Relaxed structures from a DFT study of one added water molecule (whole or as two hydroxyls) in amorphous In-Ga oxide (In:Ga = 1:2)

They can include metastable forms and reference structures, such as a clean host or a free molecule. Learned potentials proposed many of the starting structures, and made any amorphous part.

A periodic cell (Ga48H2In24O109), relaxed in r2SCAN:
183
Lattice="13.0972 0 0 0 13.0972 0 0 0 13.0972" pbc="T T T"
O 1.028 3.44 0.043
O 10.633 9.323 0.025
O 0.641 6.23 0.155
Ga 10.327 11.153 0.288
O 8.409 10.871 0.4
Ga 13.079 1.994 0.564
O 3.32 8.742 0.558
O 11.251 12.76 0.605
O 0.733 10.653 0.765
In 4.566 0.273 0.869
Ga 2.733 3.531 0.959
O 3.413 5.458 1.017
Ga 8.396 6.086 1.044
O 5.719 11.573 0.995
O 6.342 1.508 1.236
O 6.667 5.719 1.204
O 12.739 8.286 1.323
H 3.926 8.57 1.295
O 0.671 0.619 1.521
O 3.196 1.756 1.452
Ga 11.095 4.217 1.497
O 11.569 2.46 1.605
O 8.953 7.832 1.647
O 9.329 4.655 1.829
In 10.094 1.005 1.875
Ga 7.158 10.842 1.867
Ga 13.093 6.569 1.989
In 12.75 11.938 2.145
In 1.578 9.192 2.173
O 10.851 10.83 2.245
In 10.877 8.73 2.278
O 3.316 12.375 2.391
O 12.587 4.839 2.478
O 6.697 9.156 2.456
Ga 2.133 0.702 2.618
O 1.636 7.076 2.707
Ga 2.948 5.768 2.823
Ga 6.828 2.004 2.894
O 2.45 3.97 2.853
O 3.455 9.48 3.143
O 8.6 1.592 3.232
O 11.56 7.059 3.302
Ga 8.09 8.259 3.341
O 8.126 11.789 3.252
O 6.718 3.749 3.422
O 10.979 0.027 3.535
Ga 8.374 4.619 3.482
O 0.466 10.335 3.494
O 4.431 6.401 3.736
Ga 3.798 11.208 3.7
O 8.215 6.391 3.784
Ga 9.967 11.429 3.846
O 5.9 0.775 3.945
In 5.092 8.474 3.934
O 0.506 12.885 3.947
O 9.547 9.362 3.976
Ga 13.082 4.474 4.238
O 5.518 10.969 4.226
O 2.663 1.302 4.261
O 0.326 2.674 4.384
Ga 6.78 12.218 4.507
O 9.54 3.904 4.633
Ga 12.392 1.091 4.651
Ga 2.229 3.127 4.684
Ga 4.38 1.359 4.827
In 5.376 4.841 4.784
Ga 9.161 2.102 4.926
O 6.972 8.147 4.892
O 1.625 4.985 5.041
Ga 0.95 11.365 4.955
O 4.159 3.181 5.051
Ga 11.183 6.814 5.085
O 2.799 11.527 5.257
O 10.937 2.035 5.403
O 11.883 5.129 5.479
Ga 7.892 6.633 5.735
O 10.53 11.383 5.669
O 7.074 5.003 5.95
O 11.904 8.34 5.851
O 9.628 7.144 6.035
O 4.774 8.664 6.029
O 2.016 8.194 6.08
In 9.971 9.33 6.189
O 7.284 12.591 6.192
O 7.936 2.046 6.257
Ga 10.867 3.748 6.252
O 12.822 0.413 6.41
O 4.623 0.461 6.408
O 8 10.116 6.459
O 0.361 10.632 6.53
O 4.302 5.372 6.6
In 2.379 6.212 6.646
Ga 6.488 9.043 6.6
Ga 0.362 8.778 6.676
O 2.159 2.536 6.752
Ga 3.505 12.177 6.914
Ga 6.417 1.008 6.986
Ga 11.311 12.484 6.961
Ga 3.377 9.052 7.196
O 5.817 2.756 7.263
Ga 7.554 3.651 7.316
O 9.425 4.24 7.308
O 7.133 7.441 7.365
Ga 1.086 1.234 7.454
In 3.906 3.385 7.511
O 4.369 10.715 7.561
O 10.333 0.764 7.724
Ga 7.516 11.433 7.735
O 12.004 3.21 7.758
O 2.038 12.79 7.83
O 1.498 5.081 8.23
In 5.509 6.235 8.324
O 3.543 7.454 8.297
O 10.074 9.143 8.297
O 11.542 5.771 8.406
O 0.308 7.97 8.351
O 6.551 9.938 8.527
O 11.87 11.698 8.545
O 6.61 13.046 8.545
O 2.236 9.819 8.566
In 0.78 11.265 8.64
Ga 12.874 4.577 8.706
O 7.291 5.008 8.719
Ga 9.74 5.316 8.728
Ga 11.526 1.715 8.798
O 7.797 2.56 9.039
O 0.239 1.383 9.144
In 8.116 8.35 9.136
O 8.812 11.74 9.082
In 8.745 0.776 9.189
O 4.315 4.679 9.176
In 11.519 7.727 9.207
H 5.555 2.493 9.429
Ga 4.929 10.57 9.407
O 4.852 1.876 9.688
O 9.547 6.895 9.689
In 1.994 8.138 9.728
O 4.078 12.307 9.693
Ga 2.61 4.932 9.785
In 10.543 10.656 9.8
O 6.473 7.292 9.903
O 2.392 3.182 10.241
Ga 7.743 3.987 10.201
Ga 5.673 0.147 10.285
O 10.456 1.42 10.275
O 9.575 4.4 10.402
O 12.99 3.982 10.508
O 12.003 9.363 10.493
O 4.262 9.277 10.647
O 1.192 11.552 10.716
Ga 0.816 2.217 10.781
O 1.912 6.286 10.772
O 8.746 9.549 10.822
O 6.002 11.347 10.939
Ga 2.748 12.544 10.915
O 7.518 0.447 11.007
Ga 3.77 2.267 11.249
O 11.88 6.617 11.213
Ga 5.461 7.91 11.212
In 8.024 11.486 11.295
O 2.269 1.097 11.462
Ga 10.22 5.758 11.5
O 10.163 11.934 11.569
O 6.897 3.721 11.802
O 4.501 6.512 11.838
O 1.423 8.753 11.771
Ga 10.789 0.7 11.962
O 5.01 0.871 11.99
O 12.541 1.482 11.976
Ga 12.991 5.01 12.079
In 12.425 8.383 12.305
Ga 1.573 10.56 12.261
O 8.892 6.587 12.437
In 7.304 1.81 12.548
O 6.387 8.824 12.538
O 3.196 11.529 12.466
O 4.005 3.49 12.597
In 4.912 10.347 12.57
In 2.603 6.886 12.716
In 8.529 8.681 12.735
O 11.274 4.774 12.862
In 5.401 4.982 12.935
O 9.325 1.389 13.052

A periodic cell (Ga48H2In24O109), relaxed in HSE06:
183
Lattice="13.0972 0 0 0 13.0972 0 0 0 13.0972" pbc="T T T"
O 1.059 3.425 0.088
O 10.631 9.327 0.058
O 0.637 6.197 0.151
Ga 10.349 11.149 0.32
O 8.433 10.88 0.426
Ga 0.022 1.978 0.563
O 3.186 8.605 0.598
O 11.285 12.738 0.638
O 0.724 10.588 0.71
In 4.625 0.295 0.926
Ga 2.758 3.514 0.975
O 3.402 5.42 0.996
Ga 8.396 6.097 1.036
O 5.773 11.6 1.016
O 6.39 1.552 1.151
O 6.68 5.688 1.177
H 3.883 8.434 1.24
O 12.721 8.252 1.313
O 0.709 0.591 1.51
O 3.246 1.764 1.502
Ga 11.102 4.199 1.481
O 11.611 2.455 1.612
O 8.953 7.828 1.661
O 9.34 4.666 1.817
In 10.16 1 1.912
Ga 7.186 10.849 1.903
Ga 13.086 6.558 1.994
In 1.611 9.149 2.141
In 12.824 11.888 2.104
In 10.878 8.731 2.287
O 10.903 10.832 2.289
O 3.354 12.393 2.404
O 12.551 4.85 2.494
O 6.717 9.168 2.48
Ga 2.155 0.7 2.617
O 1.616 7.049 2.73
Ga 6.838 2.014 2.842
Ga 2.948 5.774 2.789
O 2.495 3.974 2.884
O 3.486 9.477 3.126
O 8.606 1.623 3.196
O 11.568 7.086 3.325
O 8.147 11.797 3.28
O 6.709 3.751 3.383
Ga 8.363 4.623 3.446
Ga 8.095 8.254 3.359
O 0.552 10.337 3.449
O 10.929 0.054 3.603
O 4.446 6.419 3.668
Ga 3.815 11.196 3.687
O 8.144 6.378 3.784
O 5.898 0.78 3.873
In 5.103 8.48 3.933
Ga 9.99 11.429 3.871
O 0.464 12.872 3.943
O 9.546 9.362 3.975
O 5.532 10.999 4.226
O 2.667 1.32 4.257
Ga 13.044 4.465 4.25
O 0.293 2.665 4.37
Ga 6.791 12.24 4.517
O 9.494 3.918 4.629
Ga 12.348 1.09 4.659
Ga 2.206 3.128 4.676
In 5.371 4.873 4.707
Ga 4.394 1.358 4.784
Ga 9.114 2.124 4.916
O 6.966 8.148 4.905
Ga 0.962 11.362 4.932
O 4.205 3.177 5.076
O 1.581 4.964 5.056
Ga 11.184 6.839 5.099
O 2.808 11.541 5.227
O 10.882 2.06 5.422
O 11.845 5.136 5.478
Ga 7.866 6.619 5.746
O 10.546 11.357 5.69
O 11.888 8.356 5.89
O 6.993 5.009 5.967
O 9.6 7.164 5.997
O 4.769 8.702 6.02
O 1.981 8.199 6.098
O 7.79 2.115 6.171
Ga 10.808 3.775 6.25
In 9.951 9.325 6.199
O 7.3 12.609 6.204
O 4.658 0.447 6.354
O 12.799 0.446 6.413
O 4.262 5.443 6.504
O 7.997 10.126 6.472
O 0.373 10.669 6.521
In 2.327 6.225 6.625
Ga 6.487 9.049 6.602
O 2.146 2.561 6.707
Ga 0.345 8.823 6.711
Ga 3.517 12.179 6.871
Ga 6.408 1.003 7.01
Ga 11.349 12.444 6.978
Ga 3.364 9.048 7.194
In 3.896 3.488 7.346
Ga 7.511 3.663 7.329
O 9.364 4.336 7.266
Ga 1.092 1.252 7.419
O 7.117 7.447 7.373
O 5.755 2.688 7.527
O 4.321 10.716 7.574
O 10.329 0.701 7.733
O 11.913 3.235 7.78
Ga 7.53 11.442 7.75
O 2.061 12.823 7.776
O 1.447 5.085 8.2
In 5.477 6.264 8.322
O 3.523 7.46 8.288
O 10.049 9.158 8.31
O 11.521 5.782 8.434
O 0.255 7.96 8.355
O 2.176 9.781 8.537
O 6.54 9.965 8.514
O 11.925 11.673 8.565
O 6.648 13.063 8.574
Ga 12.837 4.574 8.706
O 7.196 4.982 8.731
Ga 9.733 5.318 8.734
In 0.857 11.334 8.681
Ga 11.505 1.698 8.77
O 7.969 2.588 8.975
O 0.229 1.412 9.097
O 4.251 4.7 9.058
O 8.817 11.739 9.12
In 8.753 0.759 9.221
H 5.385 2.395 9.168
In 11.478 7.736 9.219
In 8.095 8.368 9.155
Ga 4.931 10.595 9.404
Ga 2.575 4.895 9.729
O 9.516 6.903 9.675
In 1.932 8.101 9.69
O 4.109 12.313 9.709
In 10.556 10.664 9.799
O 6.442 7.326 9.892
O 5.137 1.965 10.014
O 2.413 3.153 10.211
Ga 7.712 3.959 10.169
Ga 5.699 0.155 10.341
O 10.478 1.379 10.277
O 9.545 4.421 10.396
O 13.019 3.983 10.505
O 11.949 9.342 10.521
Ga 0.814 2.196 10.747
O 1.928 6.257 10.736
O 4.308 9.318 10.665
O 1.312 11.582 10.726
O 8.735 9.558 10.845
O 6.072 11.363 10.933
O 7.519 0.48 11.093
Ga 2.898 12.578 11.078
O 11.859 6.613 11.229
Ga 5.451 7.923 11.228
Ga 3.74 2.243 11.271
In 8.071 11.508 11.322
O 2.2 1.11 11.473
Ga 10.199 5.757 11.5
O 10.194 11.931 11.593
O 1.386 8.714 11.709
O 6.991 3.755 11.833
O 4.52 6.505 11.853
O 4.693 0.604 11.979
Ga 10.845 0.682 11.965
O 12.552 1.49 11.981
Ga 12.961 5.016 12.065
Ga 1.597 10.501 12.213
In 12.413 8.382 12.314
O 8.907 6.618 12.446
In 5.013 10.416 12.544
O 3.21 11.399 12.526
In 7.512 1.91 12.575
O 4.056 3.436 12.625
O 6.386 8.825 12.563
In 2.587 6.816 12.675
O 11.258 4.746 12.845
In 8.535 8.698 12.753
In 5.411 4.962 12.921
O 9.441 1.409 13.083

A periodic cell (Ga48H2In24O109), relaxed in r2SCAN:
183
Lattice="13.0972 0 0 0 13.0972 0 0 0 13.0972" pbc="T T T"
O 9.193 1.431 0
O 10.585 9.399 0.09
O 0.335 10.713 0.084
O 0.753 6.06 0.202
Ga 10.203 11.213 0.347
O 3.056 9.041 0.414
Ga 13.054 1.906 0.53
O 8.33 10.843 0.503
O 11.145 12.812 0.626
In 4.492 0.167 0.846
Ga 2.75 3.375 0.837
O 3.501 5.486 0.868
Ga 8.403 6.064 0.99
O 5.737 11.557 0.983
O 6.668 5.741 1.163
O 6.25 1.464 1.31
O 12.841 8.292 1.305
O 0.707 0.514 1.416
Ga 11.096 4.241 1.358
O 3.174 1.647 1.484
O 11.553 2.477 1.504
O 9.068 7.763 1.651
O 9.329 4.627 1.768
In 10.022 1.072 1.9
In 12.86 11.812 1.876
Ga 0.059 6.558 1.95
Ga 7.043 10.848 2.069
In 1.875 9.019 2.206
In 10.968 8.744 2.292
O 10.972 10.87 2.294
O 12.504 4.879 2.443
O 6.8 9.046 2.437
O 3.235 12.231 2.371
Ga 2.102 0.586 2.647
O 2.435 3.966 2.63
Ga 3.077 5.718 2.646
O 1.723 6.979 2.696
Ga 6.716 2.066 2.937
O 0.74 10.377 3.227
O 8.499 1.598 3.261
Ga 8.228 8.21 3.346
O 3.618 9.419 3.261
O 8.243 11.854 3.252
O 6.725 3.82 3.414
Ga 8.416 4.602 3.45
O 11.774 7.188 3.42
O 10.881 0.186 3.618
O 4.533 6.281 3.602
Ga 3.941 11.177 3.69
O 8.379 6.365 3.821
In 5.229 8.266 3.782
O 5.761 11.177 3.775
Ga 10.052 11.514 3.837
O 0.468 12.849 3.842
O 9.637 9.346 3.977
O 5.859 0.944 4.161
O 0.307 2.641 4.204
Ga 12.991 4.432 4.182
O 2.629 1.279 4.274
Ga 2.244 3.138 4.346
Ga 6.882 12.431 4.429
Ga 12.392 1.086 4.62
O 9.597 3.862 4.577
Ga 1.089 11.381 4.79
Ga 9.213 2.064 4.91
O 4.044 3.244 4.943
In 5.404 4.782 4.869
O 1.589 4.863 4.922
O 7.054 8.09 4.877
Ga 4.267 1.406 5.091
Ga 11.272 6.849 5.148
O 2.926 11.576 5.22
O 10.973 2.051 5.49
O 11.904 5.124 5.495
O 10.614 11.397 5.625
Ga 7.994 6.605 5.752
O 4.904 9.074 5.799
O 7.143 4.997 5.958
O 9.702 7.208 6.051
O 2.072 7.964 6.067
O 11.992 8.267 6.126
Ga 10.814 3.782 6.24
In 10.052 9.383 6.22
O 7.269 12.604 6.161
O 8.038 2.059 6.295
O 12.871 0.435 6.381
O 4.499 5.931 6.389
O 0.603 10.624 6.371
In 2.464 5.896 6.525
Ga 6.607 9.064 6.508
O 8.095 10.15 6.499
O 4.536 0.338 6.582
Ga 0.532 8.824 6.589
Ga 6.47 1.045 6.931
Ga 3.541 8.773 6.935
Ga 11.346 12.549 6.908
O 2.301 2.326 7.042
O 5.76 2.757 7.022
Ga 3.334 12.054 7.045
Ga 7.569 3.672 7.32
O 9.415 4.454 7.253
O 7.213 7.498 7.351
Ga 1.065 1.137 7.605
Ga 7.483 11.477 7.71
O 10.376 0.736 7.808
O 11.839 3.329 7.857
O 3.507 10.377 7.887
O 1.861 12.61 8.022
In 3.994 2.791 8.128
O 1.438 5.157 8.175
In 5.548 6.237 8.257
O 3.607 7.566 8.341
O 10.07 9.172 8.334
O 6.284 10.104 8.284
O 11.783 11.472 8.312
O 11.677 5.983 8.407
O 6.663 0.034 8.503
O 0.614 8.783 8.497
Ga 12.864 4.621 8.694
O 7.198 4.992 8.732
Ga 9.876 5.399 8.711
In 0.602 11.029 8.796
Ga 11.462 1.799 8.883
O 4.188 4.747 8.9
O 7.91 2.614 8.952
In 8.183 8.355 9.137
O 8.725 11.73 9.1
In 8.705 0.77 9.196
O 0.164 1.506 9.227
In 11.633 7.913 9.207
Ga 4.845 10.514 9.421
O 4.172 12.303 9.526
Ga 2.582 4.955 9.711
O 9.637 6.95 9.71
O 4.856 1.886 9.76
O 6.458 7.415 9.804
In 2.271 8.266 9.808
In 10.468 10.794 9.818
Ga 5.668 0.218 10.201
O 2.434 3.199 10.229
Ga 7.758 3.974 10.177
O 10.351 1.476 10.325
O 9.597 4.484 10.352
O 1.887 10.818 10.421
O 13.012 4.115 10.506
O 11.967 9.548 10.466
O 4.177 9.193 10.648
O 1.905 6.298 10.695
O 12.71 12.171 10.841
Ga 2.805 12.402 10.778
Ga 0.839 2.351 10.895
O 8.679 9.555 10.854
O 7.461 0.441 10.995
O 5.912 11.238 10.954
H 12.819 0.009 11.127
Ga 3.777 2.153 11.248
O 11.877 6.849 11.237
Ga 5.485 7.882 11.195
O 2.243 0.959 11.272
Ga 10.171 5.924 11.43
In 7.896 11.472 11.367
O 9.976 11.979 11.626
O 4.49 6.476 11.72
O 1.352 8.555 11.69
H 12.915 11.658 11.654
O 6.934 3.729 11.799
O 12.456 1.459 11.941
Ga 12.915 5.348 11.905
Ga 10.622 0.742 12.006
O 5.04 0.813 12.014
In 12.426 8.755 12.343
O 8.8 6.647 12.383
Ga 1.929 10.243 12.356
O 3.264 11.621 12.472
In 7.138 1.784 12.568
O 4.074 3.38 12.597
O 6.337 8.755 12.568
In 2.602 6.924 12.664
In 4.898 10.272 12.691
O 11.255 4.927 12.775
In 8.48 8.722 12.819
O 1.143 3.149 12.95
In 5.404 4.982 12.887

A periodic cell (Ga48H2In24O109), relaxed in HSE06:
183
Lattice="13.0972 0 0 0 13.0972 0 0 0 13.0972" pbc="T T T"
O 9.177 1.425 0.012
O 10.578 9.407 0.083
O 0.32 10.711 0.054
O 0.794 6.03 0.19
Ga 10.18 11.208 0.333
O 3.039 9.073 0.404
Ga 13.01 1.843 0.53
O 8.318 10.835 0.497
O 11.111 12.799 0.63
Ga 2.706 3.231 0.841
In 4.503 0.138 0.855
O 3.642 5.779 0.876
Ga 8.42 6.08 0.998
O 5.731 11.536 0.99
O 6.705 5.691 1.148
O 6.25 1.455 1.321
O 12.815 8.262 1.274
O 0.676 0.47 1.431
Ga 11.103 4.239 1.351
O 3.143 1.56 1.491
O 11.531 2.47 1.493
O 9.065 7.781 1.654
O 9.353 4.654 1.783
In 12.85 11.768 1.85
In 10.019 1.062 1.908
Ga 0.08 6.551 1.927
Ga 7.043 10.844 2.079
In 1.921 9 2.207
In 10.966 8.731 2.28
O 10.984 10.851 2.302
O 12.502 4.888 2.437
O 3.243 12.196 2.379
O 2.519 4.003 2.543
O 6.803 9.048 2.458
Ga 3.127 5.773 2.603
Ga 2.074 0.508 2.674
O 1.719 6.981 2.708
Ga 6.722 2.065 2.943
O 0.775 10.371 3.18
O 8.512 1.608 3.265
O 3.649 9.393 3.267
O 8.249 11.852 3.259
O 6.73 3.812 3.429
Ga 8.408 4.613 3.443
O 11.779 7.199 3.419
Ga 8.236 8.22 3.356
O 10.895 0.178 3.617
O 4.538 6.285 3.653
Ga 3.959 11.151 3.69
O 8.331 6.372 3.811
In 5.253 8.251 3.803
O 5.772 11.189 3.775
Ga 10.063 11.503 3.84
O 0.488 12.833 3.853
O 9.646 9.35 3.977
O 0.319 2.632 4.139
O 5.872 0.951 4.176
O 2.645 1.296 4.244
Ga 2.273 3.149 4.245
Ga 12.981 4.415 4.17
Ga 6.889 12.437 4.433
Ga 12.4 1.086 4.613
O 9.572 3.887 4.597
Ga 1.098 11.344 4.764
Ga 9.21 2.091 4.913
O 4.047 3.247 4.905
O 1.592 4.834 4.876
In 5.405 4.776 4.885
O 7.07 8.112 4.893
Ga 4.266 1.415 5.098
Ga 11.285 6.856 5.141
O 2.928 11.552 5.202
O 10.979 2.082 5.465
O 11.906 5.12 5.481
O 10.616 11.389 5.631
Ga 7.99 6.612 5.752
O 4.912 9.045 5.816
O 7.133 5.008 5.97
O 9.702 7.216 6.015
O 2.069 7.935 6.116
Ga 10.807 3.797 6.245
O 11.994 8.251 6.152
In 10.049 9.377 6.22
O 7.273 12.602 6.166
O 8.037 2.066 6.299
O 0.597 10.602 6.334
O 12.86 0.461 6.386
O 4.473 5.886 6.419
In 2.446 5.858 6.488
Ga 6.613 9.067 6.53
O 8.104 10.147 6.531
O 4.536 0.314 6.557
Ga 0.532 8.816 6.607
Ga 6.473 1.04 6.925
Ga 11.354 12.543 6.909
O 5.749 2.74 7.014
Ga 3.549 8.761 6.951
Ga 3.326 12.042 7.017
O 2.336 2.3 7.093
Ga 7.564 3.678 7.324
O 9.414 4.468 7.266
O 7.219 7.498 7.357
Ga 1.074 1.129 7.614
Ga 7.481 11.485 7.717
O 10.382 0.726 7.812
O 11.816 3.342 7.878
O 3.51 10.383 7.879
O 1.85 12.588 7.992
In 4.015 2.803 8.148
O 1.443 5.136 8.156
In 5.535 6.238 8.271
O 10.072 9.164 8.334
O 6.267 10.136 8.276
O 11.797 11.469 8.314
O 11.69 5.981 8.439
O 3.644 7.589 8.371
O 6.667 0.052 8.507
O 0.626 8.814 8.511
Ga 12.874 4.613 8.705
O 7.158 4.976 8.738
Ga 9.899 5.377 8.734
In 0.609 11.037 8.809
Ga 11.462 1.794 8.883
O 4.186 4.742 8.915
O 7.915 2.622 8.951
In 8.2 8.337 9.138
O 8.726 11.745 9.106
In 8.7 0.782 9.196
O 0.166 1.522 9.227
In 11.619 7.909 9.216
Ga 4.839 10.534 9.422
O 4.177 12.321 9.551
Ga 2.58 4.965 9.708
O 9.645 6.94 9.708
O 4.849 1.91 9.79
O 6.463 7.442 9.784
In 2.277 8.269 9.799
In 10.466 10.796 9.804
Ga 5.664 0.246 10.21
Ga 7.73 3.971 10.181
O 10.341 1.472 10.319
O 2.429 3.231 10.285
O 9.568 4.495 10.373
O 1.882 10.86 10.436
O 13.017 4.121 10.518
O 11.936 9.533 10.465
O 4.173 9.214 10.649
O 1.894 6.32 10.664
O 8.665 9.557 10.844
O 12.686 12.158 10.843
Ga 2.821 12.422 10.807
Ga 0.838 2.351 10.913
O 7.447 0.45 11.003
O 5.914 11.241 10.964
H 12.778 13.092 11.129
O 11.87 6.857 11.249
Ga 5.478 7.891 11.169
O 2.251 0.979 11.278
Ga 3.776 2.19 11.277
In 7.893 11.476 11.335
Ga 10.168 5.929 11.44
O 4.49 6.459 11.623
H 12.905 11.648 11.649
O 9.959 11.978 11.617
O 1.355 8.57 11.673
O 6.893 3.715 11.792
O 12.429 1.429 11.934
Ga 12.91 5.369 11.902
Ga 10.588 0.739 12.003
O 5.027 0.844 12.037
In 12.423 8.773 12.336
Ga 1.929 10.254 12.349
O 8.819 6.672 12.397
O 3.276 11.625 12.481
In 7.129 1.792 12.581
In 2.609 6.956 12.62
O 6.324 8.743 12.558
O 4.027 3.43 12.656
In 4.904 10.271 12.683
O 11.259 4.933 12.774
In 8.471 8.735 12.81
In 5.381 5.039 12.891
O 1.112 3.076 12.968
